Relaxed structures: Ag9In4 with Sb on 6 of 16 In sites

The cell and atoms relaxed within their starting symmetry. The learned potential PET-MAD chose the sites of any additives.

The crystal (Ag36In10Sb6), relaxed in r2SCAN:
52
Lattice="10.1059 0.0312 0.042 0.0309 10.0369 -0.0198 0.0418 -0.0197 10.0302" pbc="T T T"
Ag 0.08 6.441 -0.013
Ag 3.63 10.022 0.017
Ag 6.542 0.044 0.09
Sb 6.57 7.108 0.331
In 3.257 2.855 0.351
Ag 1.043 0.978 0.982
Ag 9.134 8.999 1.079
Ag 5.131 4.718 1.472
Ag 2.172 5.248 1.452
Ag 8.081 4.746 1.573
Ag 1.918 8.271 1.728
Ag 8.372 1.819 1.791
Ag 5.334 1.651 2.068
Ag 4.906 8.738 2.204
In 0.411 3.295 2.836
Sb 9.794 6.77 2.915
In 2.871 0.473 3.236
In 7.312 9.798 3.304
Ag 3.353 3.376 3.354
Ag 6.768 6.637 3.386
Ag 0.038 0.042 3.532
Sb 3.752 6.474 3.61
In 6.421 3.708 3.797
Ag 8.631 2.11 4.779
Ag 1.514 8.017 4.765
Ag 1.476 4.999 4.931
Ag 4.961 1.47 4.983
Ag 8.663 4.987 5.109
Ag 5.458 8.627 5.085
Ag 1.504 2.13 5.26
Ag 8.481 8.044 5.322
In 3.733 3.728 6.287
In 6.376 6.259 6.386
Ag 10.131 0.035 6.493
Ag 3.473 6.672 6.629
Sb 3.044 9.731 6.577
Ag 6.697 3.373 6.693
Sb 7.21 0.449 6.864
Sb 0.266 6.633 7.1
In 9.724 3.27 7.207
Ag 5.351 8.531 8.012
Ag 4.764 1.652 8.09
Ag 1.79 1.739 8.239
Ag 8.392 8.276 8.406
Ag 2.137 4.741 8.478
Ag 5.042 4.868 8.611
Ag 8.078 5.231 8.57
Ag 1.154 8.941 8.947
Ag 9.134 0.995 9.072
In 3.433 7.099 9.615
In 6.876 2.877 9.688
Ag 0.082 3.512 10.016
